Relaxed structures from a DFT study of the reaction SH* → S* + H* (decomposition of an adsorbed fragment; the group's H moves to a surface Si atom that is two bonds from its site, and its S atom bonds to a surface Si atom that is two bonds from its site) at the two atoms of one dimer (Si-SH and Si-H) on otherwise clean Si(001)-2×1

They can include metastable forms and reference structures, such as a clean host or a free molecule. Learned potentials proposed many of the starting structures, and made any amorphous part.

A slab (H34SSi112), relaxed in r2SCAN+rVV10 with the first 64 atoms held:
147
Lattice="15.3748 0 0 0 15.3748 0 0 0 25" pbc="T T F"
H 1.922 0.789 6
H 5.766 0.789 6
H 9.609 0.789 6
H 13.453 0.789 6
H 1.922 3.055 6
H 5.766 3.055 6
H 9.609 3.055 6
H 13.453 3.055 6
H 1.922 4.633 6
H 5.766 4.633 6
H 9.609 4.633 6
H 13.453 4.633 6
H 1.922 6.899 6
H 5.766 6.899 6
H 9.609 6.899 6
H 13.453 6.899 6
H 1.922 8.476 6
H 5.766 8.476 6
H 9.609 8.476 6
H 13.453 8.476 6
H 1.922 10.742 6
H 5.766 10.742 6
H 9.609 10.742 6
H 13.453 10.742 6
H 1.922 12.32 6
H 5.766 12.32 6
H 9.609 12.32 6
H 13.453 12.32 6
H 1.922 14.586 6
H 5.766 14.586 6
H 9.609 14.586 6
H 13.453 14.586 6
Si 1.922 1.922 6.968
Si 5.766 1.922 6.968
Si 9.609 1.922 6.968
Si 13.453 1.922 6.968
Si 1.922 5.766 6.968
Si 5.766 5.766 6.968
Si 9.609 5.766 6.968
Si 13.453 5.766 6.968
Si 1.922 9.609 6.968
Si 5.766 9.609 6.968
Si 9.609 9.609 6.968
Si 13.453 9.609 6.968
Si 1.922 13.453 6.968
Si 5.766 13.453 6.968
Si 9.609 13.453 6.968
Si 13.453 13.453 6.968
Si 0 1.922 8.327
Si 3.844 1.922 8.327
Si 7.687 1.922 8.327
Si 11.531 1.922 8.327
Si 0 5.766 8.327
Si 3.844 5.766 8.327
Si 7.687 5.766 8.327
Si 11.531 5.766 8.327
Si 0 9.609 8.327
Si 3.844 9.609 8.327
Si 7.687 9.609 8.327
Si 11.531 9.609 8.327
Si 0 13.453 8.327
Si 3.844 13.453 8.327
Si 7.687 13.453 8.327
Si 11.531 13.453 8.327
Si 3.861 0 9.688
Si 7.623 0 9.683
Si 11.544 0 9.687
Si 15.31 0 9.682
Si 3.905 3.842 9.679
Si 7.673 3.842 9.686
Si 11.588 3.844 9.687
Si 15.354 3.843 9.686
Si 3.86 7.687 9.684
Si 7.63 7.687 9.678
Si 11.559 7.687 9.678
Si 15.312 7.687 9.682
Si 3.905 11.533 9.679
Si 7.673 11.532 9.686
Si 11.588 11.53 9.687
Si 15.354 11.531 9.686
Si 1.89 0 10.941
Si 9.575 0 10.945
Si 1.951 3.843 10.937
Si 1.891 7.687 10.941
Si 9.591 7.687 10.924
Si 1.951 11.532 10.937
Si 9.634 3.848 10.957
Si 9.634 11.527 10.957
Si 5.74 0 11.147
Si 13.424 0 11.142
Si 5.791 3.835 11.134
Si 13.478 3.846 11.144
Si 5.742 7.687 11.133
Si 13.43 7.687 11.144
Si 5.791 11.54 11.134
Si 13.478 11.529 11.144
Si 1.923 1.923 12.266
Si 9.608 1.919 12.278
Si 1.923 5.764 12.266
Si 9.644 5.782 12.259
Si 1.923 9.611 12.265
Si 9.644 9.593 12.259
Si 1.923 13.451 12.267
Si 9.607 13.455 12.28
Si 13.454 1.921 12.55
Si 5.754 5.759 12.531
Si 5.754 9.615 12.531
Si 13.454 13.454 12.55
Si 5.77 1.922 12.558
Si 13.446 5.765 12.554
Si 13.446 9.61 12.555
Si 5.77 13.453 12.557
Si 0.108 1.815 13.802
Si 7.795 1.803 13.823
Si 3.737 2.03 13.804
Si 11.429 2.022 13.809
Si 3.738 5.653 13.801
Si 11.412 5.714 13.8
Si 7.796 5.8 13.752
Si 0.105 5.87 13.797
Si 0.105 9.503 13.798
Si 7.796 9.573 13.752
Si 3.737 9.723 13.802
Si 11.412 9.661 13.799
Si 3.738 13.346 13.804
Si 11.43 13.354 13.81
Si 0.108 13.558 13.802
Si 7.794 13.571 13.823
Si 2.849 0 14.534
Si 0.993 3.844 14.537
Si 8.724 3.811 14.541
Si 2.858 7.688 14.529
Si 0.993 11.529 14.538
Si 8.723 11.563 14.541
Si 10.541 0 14.552
Si 8.476 7.686 15.005
Si 10.878 7.688 14.981
Si 10.935 3.863 15.231
Si 0.637 7.686 15.249
Si 10.934 11.512 15.229
Si 0.628 -0.001 15.258
Si 8.316 0 15.286
Si 3.218 3.842 15.267
Si 3.219 11.533 15.268
H 11.356 7.688 16.395
H 6.517 7.662 16.786
S 7.834 7.683 17.061

A slab (H34SSi112), relaxed in r2SCAN+rVV10 with the first 64 atoms held:
147
Lattice="15.3748 0 0 0 15.3748 0 0 0 25" pbc="T T F"
H 1.922 0.789 6
H 5.766 0.789 6
H 9.609 0.789 6
H 13.453 0.789 6
H 1.922 3.055 6
H 5.766 3.055 6
H 9.609 3.055 6
H 13.453 3.055 6
H 1.922 4.633 6
H 5.766 4.633 6
H 9.609 4.633 6
H 13.453 4.633 6
H 1.922 6.899 6
H 5.766 6.899 6
H 9.609 6.899 6
H 13.453 6.899 6
H 1.922 8.476 6
H 5.766 8.476 6
H 9.609 8.476 6
H 13.453 8.476 6
H 1.922 10.742 6
H 5.766 10.742 6
H 9.609 10.742 6
H 13.453 10.742 6
H 1.922 12.32 6
H 5.766 12.32 6
H 9.609 12.32 6
H 13.453 12.32 6
H 1.922 14.586 6
H 5.766 14.586 6
H 9.609 14.586 6
H 13.453 14.586 6
Si 1.922 1.922 6.968
Si 5.766 1.922 6.968
Si 9.609 1.922 6.968
Si 13.453 1.922 6.968
Si 1.922 5.766 6.968
Si 5.766 5.766 6.968
Si 9.609 5.766 6.968
Si 13.453 5.766 6.968
Si 1.922 9.609 6.968
Si 5.766 9.609 6.968
Si 9.609 9.609 6.968
Si 13.453 9.609 6.968
Si 1.922 13.453 6.968
Si 5.766 13.453 6.968
Si 9.609 13.453 6.968
Si 13.453 13.453 6.968
Si 0 1.922 8.327
Si 3.844 1.922 8.327
Si 7.687 1.922 8.327
Si 11.531 1.922 8.327
Si 0 5.766 8.327
Si 3.844 5.766 8.327
Si 7.687 5.766 8.327
Si 11.531 5.766 8.327
Si 0 9.609 8.327
Si 3.844 9.609 8.327
Si 7.687 9.609 8.327
Si 11.531 9.609 8.327
Si 0 13.453 8.327
Si 3.844 13.453 8.327
Si 7.687 13.453 8.327
Si 11.531 13.453 8.327
Si 3.908 0 9.681
Si 7.674 0 9.685
Si 11.596 0 9.682
Si 15.357 0 9.688
Si 3.863 3.843 9.685
Si 7.631 3.845 9.687
Si 11.546 3.842 9.686
Si 15.313 3.842 9.681
Si 3.907 7.687 9.681
Si 7.661 7.687 9.678
Si 11.59 7.687 9.678
Si 15.357 7.687 9.685
Si 3.863 11.531 9.685
Si 7.631 11.53 9.687
Si 11.546 11.532 9.686
Si 15.313 11.533 9.681
Si 1.954 0 10.94
Si 9.644 0 10.942
Si 1.892 3.843 10.939
Si 1.952 7.688 10.939
Si 9.63 7.688 10.924
Si 1.892 11.532 10.939
Si 9.586 3.847 10.956
Si 9.586 11.527 10.956
Si 5.795 0 11.141
Si 13.478 0 11.148
Si 5.74 3.845 11.141
Si 13.426 3.837 11.137
Si 5.789 7.688 11.142
Si 13.475 7.688 11.137
Si 5.74 11.53 11.141
Si 13.426 11.538 11.137
Si 1.921 1.922 12.268
Si 9.609 1.918 12.277
Si 1.922 5.765 12.265
Si 9.576 5.781 12.259
Si 1.922 9.61 12.266
Si 9.577 9.594 12.259
Si 1.921 13.452 12.267
Si 9.609 13.457 12.276
Si 5.765 1.921 12.548
Si 5.773 5.763 12.549
Si 13.462 5.762 12.539
Si 5.773 9.611 12.549
Si 13.462 9.614 12.539
Si 5.765 13.454 12.549
Si 13.447 1.922 12.559
Si 13.447 13.453 12.56
Si 3.738 1.816 13.803
Si 11.42 1.803 13.822
Si 0.106 2.028 13.804
Si 7.788 2.024 13.809
Si 0.11 5.656 13.804
Si 7.805 5.709 13.793
Si 11.418 5.803 13.761
Si 3.741 5.872 13.795
Si 3.742 9.505 13.795
Si 11.418 9.573 13.762
Si 0.11 9.718 13.804
Si 7.804 9.665 13.794
Si 0.106 13.345 13.804
Si 7.789 13.35 13.808
Si 3.737 13.561 13.802
Si 11.419 13.572 13.822
Si 0.994 -0.001 14.537
Si 2.855 3.846 14.536
Si 10.483 3.811 14.538
Si 0.993 7.687 14.539
Si 2.853 11.531 14.535
Si 10.481 11.565 14.538
Si 8.673 0 14.551
Si 8.334 7.687 14.98
Si 10.74 7.688 15.01
Si 8.274 3.864 15.236
Si 8.273 11.511 15.237
Si 3.218 0.001 15.262
Si 10.898 0 15.288
Si 0.63 3.841 15.264
Si 3.223 7.688 15.255
Si 0.629 11.532 15.266
H 11.292 7.688 16.395
H 6.399 7.68 16.766
S 7.718 7.685 17.044

A slab (H34SSi112), relaxed in r2SCAN+rVV10 with the first 64 atoms held:
147
Lattice="15.3748 0 0 0 15.3748 0 0 0 25" pbc="T T F"
H 1.922 0.789 6
H 5.766 0.789 6
H 9.609 0.789 6
H 13.453 0.789 6
H 1.922 3.055 6
H 5.766 3.055 6
H 9.609 3.055 6
H 13.453 3.055 6
H 1.922 4.633 6
H 5.766 4.633 6
H 9.609 4.633 6
H 13.453 4.633 6
H 1.922 6.899 6
H 5.766 6.899 6
H 9.609 6.899 6
H 13.453 6.899 6
H 1.922 8.476 6
H 5.766 8.476 6
H 9.609 8.476 6
H 13.453 8.476 6
H 1.922 10.742 6
H 5.766 10.742 6
H 9.609 10.742 6
H 13.453 10.742 6
H 1.922 12.32 6
H 5.766 12.32 6
H 9.609 12.32 6
H 13.453 12.32 6
H 1.922 14.586 6
H 5.766 14.586 6
H 9.609 14.586 6
H 13.453 14.586 6
Si 1.922 1.922 6.968
Si 5.766 1.922 6.968
Si 9.609 1.922 6.968
Si 13.453 1.922 6.968
Si 1.922 5.766 6.968
Si 5.766 5.766 6.968
Si 9.609 5.766 6.968
Si 13.453 5.766 6.968
Si 1.922 9.609 6.968
Si 5.766 9.609 6.968
Si 9.609 9.609 6.968
Si 13.453 9.609 6.968
Si 1.922 13.453 6.968
Si 5.766 13.453 6.968
Si 9.609 13.453 6.968
Si 13.453 13.453 6.968
Si 0 1.922 8.327
Si 3.844 1.922 8.327
Si 7.687 1.922 8.327
Si 11.531 1.922 8.327
Si 0 5.766 8.327
Si 3.844 5.766 8.327
Si 7.687 5.766 8.327
Si 11.531 5.766 8.327
Si 0 9.609 8.327
Si 3.844 9.609 8.327
Si 7.687 9.609 8.327
Si 11.531 9.609 8.327
Si 0 13.453 8.327
Si 3.844 13.453 8.327
Si 7.687 13.453 8.327
Si 11.531 13.453 8.327
Si 15.334 0.001 9.694
Si 3.876 3.847 9.703
Si 7.646 3.849 9.707
Si 15.311 3.845 9.681
Si 11.534 3.855 9.706
Si 3.884 7.678 9.661
Si 7.656 7.685 9.665
Si 11.604 7.667 9.666
Si 15.353 7.683 9.687
Si 3.869 11.541 9.676
Si 7.649 11.536 9.681
Si 11.598 11.548 9.65
Si 15.339 11.534 9.67
Si 3.896 15.371 9.687
Si 7.65 15.368 9.693
Si 11.537 15.363 9.719
Si 1.936 0.001 10.94
Si 1.891 3.843 10.941
Si 9.635 7.637 10.886
Si 1.948 7.685 10.941
Si 1.909 11.531 10.941
Si 9.647 11.58 10.885
Si 9.582 3.878 11.019
Si 9.569 15.334 11.018
Si 13.428 3.85 11.144
Si 5.761 7.664 11.092
Si 13.477 7.672 11.144
Si 13.463 11.536 11.113
Si 5.745 11.564 11.121
Si 13.444 0.003 11.157
Si 5.765 3.85 11.177
Si 5.778 15.362 11.156
Si 9.773 9.609 12.049
Si 1.91 1.921 12.27
Si 9.578 1.918 12.304
Si 1.909 5.764 12.269
Si 1.955 9.608 12.267
Si 1.917 13.454 12.265
Si 9.574 5.826 12.368
Si 5.724 9.603 12.431
Si 9.541 13.387 12.368
Si 13.51 9.617 12.508
Si 13.46 13.439 12.543
Si 5.759 1.908 12.568
Si 13.433 1.932 12.563
Si 5.762 5.797 12.578
Si 13.428 5.759 12.575
Si 5.779 13.447 12.597
Si 7.883 9.623 13.322
Si 11.466 9.607 13.685
Si 3.724 1.81 13.806
Si 7.774 1.817 13.844
Si 0.093 2.031 13.807
Si 11.399 2.018 13.822
Si 0.095 5.655 13.809
Si 11.393 5.748 13.849
Si 3.723 5.882 13.802
Si 3.772 9.502 13.808
Si 0.136 9.715 13.789
Si 0.108 13.334 13.804
Si 11.436 13.378 13.805
Si 3.728 13.567 13.799
Si 7.732 5.951 13.95
Si 7.759 13.385 13.97
Si 2.854 3.846 14.539
Si 0.997 7.681 14.533
Si 2.869 11.53 14.532
Si 0.974 15.372 14.537
Si 8.644 3.874 14.593
Si 10.504 15.369 14.571
Si 8.47 8.076 14.933
Si 8.403 11.208 14.921
Si 10.85 7.746 14.976
Si 10.79 11.447 14.977
Si 10.862 3.868 15.207
Si 8.301 15.336 15.249
Si 3.195 -0.002 15.265
Si 0.631 3.842 15.262
Si 3.221 7.692 15.267
Si 0.645 11.52 15.261
H 11.35 7.85 16.377
H 11.314 11.392 16.371
S 7.905 9.62 16.464

A slab (H34SSi112), relaxed in r2SCAN+rVV10 with the first 64 atoms held:
147
Lattice="15.3748 0 0 0 15.3748 0 0 0 25" pbc="T T F"
H 1.922 0.789 6
H 5.766 0.789 6
H 9.609 0.789 6
H 13.453 0.789 6
H 1.922 3.055 6
H 5.766 3.055 6
H 9.609 3.055 6
H 13.453 3.055 6
H 1.922 4.633 6
H 5.766 4.633 6
H 9.609 4.633 6
H 13.453 4.633 6
H 1.922 6.899 6
H 5.766 6.899 6
H 9.609 6.899 6
H 13.453 6.899 6
H 1.922 8.476 6
H 5.766 8.476 6
H 9.609 8.476 6
H 13.453 8.476 6
H 1.922 10.742 6
H 5.766 10.742 6
H 9.609 10.742 6
H 13.453 10.742 6
H 1.922 12.32 6
H 5.766 12.32 6
H 9.609 12.32 6
H 13.453 12.32 6
H 1.922 14.586 6
H 5.766 14.586 6
H 9.609 14.586 6
H 13.453 14.586 6
Si 1.922 1.922 6.968
Si 5.766 1.922 6.968
Si 9.609 1.922 6.968
Si 13.453 1.922 6.968
Si 1.922 5.766 6.968
Si 5.766 5.766 6.968
Si 9.609 5.766 6.968
Si 13.453 5.766 6.968
Si 1.922 9.609 6.968
Si 5.766 9.609 6.968
Si 9.609 9.609 6.968
Si 13.453 9.609 6.968
Si 1.922 13.453 6.968
Si 5.766 13.453 6.968
Si 9.609 13.453 6.968
Si 13.453 13.453 6.968
Si 0 1.922 8.327
Si 3.844 1.922 8.327
Si 7.687 1.922 8.327
Si 11.531 1.922 8.327
Si 0 5.766 8.327
Si 3.844 5.766 8.327
Si 7.687 5.766 8.327
Si 11.531 5.766 8.327
Si 0 9.609 8.327
Si 3.844 9.609 8.327
Si 7.687 9.609 8.327
Si 11.531 9.609 8.327
Si 0 13.453 8.327
Si 3.844 13.453 8.327
Si 7.687 13.453 8.327
Si 11.531 13.453 8.327
Si 11.594 3.826 9.649
Si 3.905 0.001 9.686
Si 7.669 0.013 9.707
Si 11.54 0.014 9.728
Si 3.866 3.833 9.669
Si 7.642 3.837 9.676
Si 15.344 3.839 9.666
Si 3.881 7.698 9.657
Si 7.654 7.691 9.666
Si 11.602 7.706 9.667
Si 15.358 7.692 9.681
Si 3.876 11.528 9.703
Si 7.645 11.529 9.71
Si 11.528 11.52 9.71
Si 15.311 11.53 9.682
Si 15.344 15.372 9.69
Si 1.912 3.842 10.938
Si 9.639 3.8 10.879
Si 1.948 7.692 10.941
Si 9.635 7.775 10.89
Si 1.89 11.531 10.941
Si 1.945 15.366 10.939
Si 9.578 11.514 11.027
Si 9.589 0.04 11.062
Si 5.737 3.809 11.115
Si 13.464 3.83 11.102
Si 5.754 7.725 11.087
Si 13.483 7.708 11.131
Si 13.426 11.52 11.141
Si 5.76 11.522 11.18
Si 13.457 15.348 11.152
Si 5.786 15.371 11.158
Si 9.729 5.781 12.022
Si 1.926 1.918 12.257
Si 1.948 5.765 12.261
Si 1.908 9.611 12.272
Si 1.914 13.45 12.275
Si 9.543 2.039 12.422
Si 5.693 5.779 12.408
Si 9.559 9.569 12.378
Si 9.576 13.453 12.355
Si 13.508 1.918 12.52
Si 13.534 5.754 12.477
Si 5.76 1.92 12.582
Si 5.775 9.579 12.587
Si 13.422 9.61 12.568
Si 13.431 13.428 12.572
Si 5.774 13.456 12.582
Si 7.838 5.772 13.307
Si 11.485 5.791 13.625
Si 3.724 1.803 13.802
Si 0.133 2.029 13.803
Si 0.139 5.654 13.789
Si 3.759 5.877 13.805
Si 3.727 9.496 13.798
Si 11.392 9.634 13.833
Si 0.088 9.718 13.804
Si 0.094 13.33 13.81
Si 3.731 13.557 13.807
Si 11.537 1.864 13.851
Si 11.415 13.275 13.854
Si 7.784 13.449 13.861
Si 7.712 1.969 13.976
Si 7.751 9.493 13.953
Si 2.866 3.845 14.527
Si 10.612 3.845 14.512
Si 0.992 7.695 14.528
Si 2.852 11.525 14.543
Si 0.983 15.357 14.539
Si 10.513 15.294 14.595
Si 8.286 4.162 14.9
Si 8.44 7.329 14.904
Si 10.821 7.621 14.947
Si 8.424 11.488 15.071
Si 8.291 0.004 15.165
Si 0.642 3.848 15.263
Si 3.215 7.688 15.263
Si 0.627 11.522 15.268
Si 10.845 11.457 15.252
Si 3.202 15.368 15.266
H 11.332 7.487 16.342
H 7.814 11.532 16.433
S 7.965 5.738 16.459

A slab (H34SSi112), relaxed in r2SCAN+rVV10 with the first 64 atoms held:
147
Lattice="15.3748 0 0 0 15.3748 0 0 0 25" pbc="T T F"
H 1.922 0.789 6
H 5.766 0.789 6
H 9.609 0.789 6
H 13.453 0.789 6
H 1.922 3.055 6
H 5.766 3.055 6
H 9.609 3.055 6
H 13.453 3.055 6
H 1.922 4.633 6
H 5.766 4.633 6
H 9.609 4.633 6
H 13.453 4.633 6
H 1.922 6.899 6
H 5.766 6.899 6
H 9.609 6.899 6
H 13.453 6.899 6
H 1.922 8.476 6
H 5.766 8.476 6
H 9.609 8.476 6
H 13.453 8.476 6
H 1.922 10.742 6
H 5.766 10.742 6
H 9.609 10.742 6
H 13.453 10.742 6
H 1.922 12.32 6
H 5.766 12.32 6
H 9.609 12.32 6
H 13.453 12.32 6
H 1.922 14.586 6
H 5.766 14.586 6
H 9.609 14.586 6
H 13.453 14.586 6
Si 1.922 1.922 6.968
Si 5.766 1.922 6.968
Si 9.609 1.922 6.968
Si 13.453 1.922 6.968
Si 1.922 5.766 6.968
Si 5.766 5.766 6.968
Si 9.609 5.766 6.968
Si 13.453 5.766 6.968
Si 1.922 9.609 6.968
Si 5.766 9.609 6.968
Si 9.609 9.609 6.968
Si 13.453 9.609 6.968
Si 1.922 13.453 6.968
Si 5.766 13.453 6.968
Si 9.609 13.453 6.968
Si 13.453 13.453 6.968
Si 0 1.922 8.327
Si 3.844 1.922 8.327
Si 7.687 1.922 8.327
Si 11.531 1.922 8.327
Si 0 5.766 8.327
Si 3.844 5.766 8.327
Si 7.687 5.766 8.327
Si 11.531 5.766 8.327
Si 0 9.609 8.327
Si 3.844 9.609 8.327
Si 7.687 9.609 8.327
Si 11.531 9.609 8.327
Si 0 13.453 8.327
Si 3.844 13.453 8.327
Si 7.687 13.453 8.327
Si 11.531 13.453 8.327
Si 3.894 0.006 9.686
Si 7.651 0.001 9.698
Si 11.528 0.004 9.731
Si 15.332 0.004 9.69
Si 3.869 3.834 9.678
Si 7.66 3.835 9.69
Si 11.601 3.826 9.655
Si 15.336 3.842 9.674
Si 3.883 7.694 9.658
Si 7.66 7.694 9.669
Si 11.609 7.71 9.668
Si 15.355 7.688 9.686
Si 3.871 11.529 9.695
Si 7.635 11.527 9.696
Si 11.537 11.522 9.697
Si 15.317 11.53 9.674
Si 1.933 0.005 10.937
Si 1.908 3.845 10.942
Si 9.659 3.778 10.902
Si 1.949 7.686 10.941
Si 9.641 7.718 10.892
Si 1.893 11.533 10.937
Si 9.556 0.033 11.05
Si 9.574 11.492 10.993
Si 5.748 3.815 11.121
Si 13.464 3.844 11.124
Si 5.76 7.7 11.087
Si 13.481 7.684 11.143
Si 13.433 11.528 11.128
Si 5.775 0.03 11.155
Si 13.447 0.023 11.156
Si 5.755 11.528 11.165
Si 9.796 5.753 12.064
Si 1.92 1.923 12.27
Si 1.953 5.767 12.273
Si 1.911 9.611 12.262
Si 9.575 9.563 12.344
Si 9.582 13.414 12.32
Si 1.909 13.456 12.26
Si 9.563 1.969 12.412
Si 5.738 5.769 12.441
Si 13.478 5.755 12.536
Si 13.456 9.612 12.541
Si 5.729 13.474 12.547
Si 13.469 13.455 12.529
Si 5.793 1.943 12.607
Si 13.443 1.95 12.568
Si 5.743 9.579 12.552
Si 7.9 5.739 13.327
Si 11.44 5.689 13.739
Si 3.735 1.817 13.798
Si 0.105 2.05 13.807
Si 0.125 5.656 13.791
Si 3.778 5.874 13.807
Si 3.719 9.494 13.799
Si 11.427 9.587 13.795
Si 0.103 9.715 13.802
Si 0.105 13.351 13.801
Si 11.45 13.454 13.778
Si 3.711 13.574 13.804
Si 11.448 2.123 13.881
Si 7.716 9.419 13.898
Si 7.717 13.572 13.852
Si 7.771 2.067 13.982
Si 0.977 0.015 14.535
Si 2.872 3.851 14.536
Si 0.997 7.684 14.531
Si 2.852 11.531 14.533
Si 10.573 0.101 14.564
Si 8.45 11.518 14.638
Si 8.55 4.203 14.946
Si 8.476 7.309 14.921
Si 10.853 7.617 14.958
Si 10.819 11.533 14.986
Si 8.342 0.073 15.173
Si 3.199 0.012 15.265
Si 0.648 3.858 15.266
Si 10.932 3.964 15.292
Si 3.222 7.685 15.264
Si 0.628 11.532 15.255
H 11.345 7.588 16.366
H 11.176 11.529 16.433
S 7.923 5.811 16.465

A slab (H34SSi112), relaxed in r2SCAN+rVV10 with the first 64 atoms held:
147
Lattice="15.3748 0 0 0 15.3748 0 0 0 25" pbc="T T F"
H 1.922 0.789 6
H 5.766 0.789 6
H 9.609 0.789 6
H 13.453 0.789 6
H 1.922 3.055 6
H 5.766 3.055 6
H 9.609 3.055 6
H 13.453 3.055 6
H 1.922 4.633 6
H 5.766 4.633 6
H 9.609 4.633 6
H 13.453 4.633 6
H 1.922 6.899 6
H 5.766 6.899 6
H 9.609 6.899 6
H 13.453 6.899 6
H 1.922 8.476 6
H 5.766 8.476 6
H 9.609 8.476 6
H 13.453 8.476 6
H 1.922 10.742 6
H 5.766 10.742 6
H 9.609 10.742 6
H 13.453 10.742 6
H 1.922 12.32 6
H 5.766 12.32 6
H 9.609 12.32 6
H 13.453 12.32 6
H 1.922 14.586 6
H 5.766 14.586 6
H 9.609 14.586 6
H 13.453 14.586 6
Si 1.922 1.922 6.968
Si 5.766 1.922 6.968
Si 9.609 1.922 6.968
Si 13.453 1.922 6.968
Si 1.922 5.766 6.968
Si 5.766 5.766 6.968
Si 9.609 5.766 6.968
Si 13.453 5.766 6.968
Si 1.922 9.609 6.968
Si 5.766 9.609 6.968
Si 9.609 9.609 6.968
Si 13.453 9.609 6.968
Si 1.922 13.453 6.968
Si 5.766 13.453 6.968
Si 9.609 13.453 6.968
Si 13.453 13.453 6.968
Si 0 1.922 8.327
Si 3.844 1.922 8.327
Si 7.687 1.922 8.327
Si 11.531 1.922 8.327
Si 0 5.766 8.327
Si 3.844 5.766 8.327
Si 7.687 5.766 8.327
Si 11.531 5.766 8.327
Si 0 9.609 8.327
Si 3.844 9.609 8.327
Si 7.687 9.609 8.327
Si 11.531 9.609 8.327
Si 0 13.453 8.327
Si 3.844 13.453 8.327
Si 7.687 13.453 8.327
Si 11.531 13.453 8.327
Si 3.902 0.004 9.689
Si 7.668 0.005 9.704
Si 11.538 0.01 9.724
Si 15.337 0.001 9.691
Si 3.863 3.834 9.672
Si 7.649 3.839 9.681
Si 11.59 3.826 9.655
Si 15.335 3.841 9.672
Si 3.887 7.697 9.66
Si 7.664 7.693 9.671
Si 11.609 7.707 9.664
Si 15.361 7.69 9.682
Si 3.868 11.527 9.697
Si 7.634 11.526 9.699
Si 11.522 11.52 9.707
Si 15.308 11.53 9.678
Si 1.939 -0.001 10.938
Si 1.906 3.844 10.941
Si 9.64 3.791 10.896
Si 1.952 7.689 10.941
Si 9.648 7.746 10.894
Si 1.887 11.532 10.939
Si 9.561 11.496 11.013
Si 9.584 0.032 11.052
Si 5.739 3.817 11.112
Si 13.458 3.836 11.117
Si 5.763 7.714 11.092
Si 13.486 7.696 11.131
Si 13.423 11.526 11.135
Si 5.788 0.011 11.158
Si 13.451 0.002 11.154
Si 5.751 11.519 11.165
Si 9.77 5.768 12.046
Si 1.918 1.921 12.264
Si 1.954 5.766 12.267
Si 1.908 9.611 12.267
Si 9.578 13.435 12.319
Si 1.908 13.454 12.266
Si 9.561 1.993 12.398
Si 5.721 5.774 12.428
Si 9.553 9.559 12.366
Si 13.512 5.759 12.505
Si 5.767 1.938 12.586
Si 13.463 1.936 12.553
Si 5.76 9.581 12.576
Si 13.442 9.608 12.55
Si 13.444 13.443 12.551
Si 5.744 13.455 12.557
Si 7.878 5.771 13.317
Si 11.469 5.767 13.68
Si 3.726 1.811 13.8
Si 0.112 2.039 13.805
Si 11.449 1.97 13.834
Si 0.136 5.657 13.789
Si 3.772 5.876 13.808
Si 3.721 9.497 13.8
Si 11.409 9.583 13.804
Si 0.095 9.716 13.804
Si 0.095 13.344 13.804
Si 7.754 13.423 13.827
Si 11.411 13.41 13.795
Si 3.718 13.562 13.804
Si 7.734 9.465 13.937
Si 7.735 2.082 13.96
Si 0.979 0.001 14.537
Si 2.868 3.85 14.533
Si 0.997 7.691 14.531
Si 2.845 11.528 14.539
Si 8.435 0.035 14.889
Si 10.735 0.005 14.857
Si 10.803 3.924 14.94
Si 8.43 4.216 14.932
Si 8.437 7.335 14.919
Si 10.822 7.621 14.963
Si 8.394 11.474 14.99
Si 10.794 11.497 15.029
Si 3.201 0.001 15.265
Si 0.645 3.854 15.263
Si 3.22 7.687 15.264
Si 0.621 11.53 15.261
H 11.337 7.548 16.361
H 11.329 11.504 16.421
S 7.901 5.783 16.464
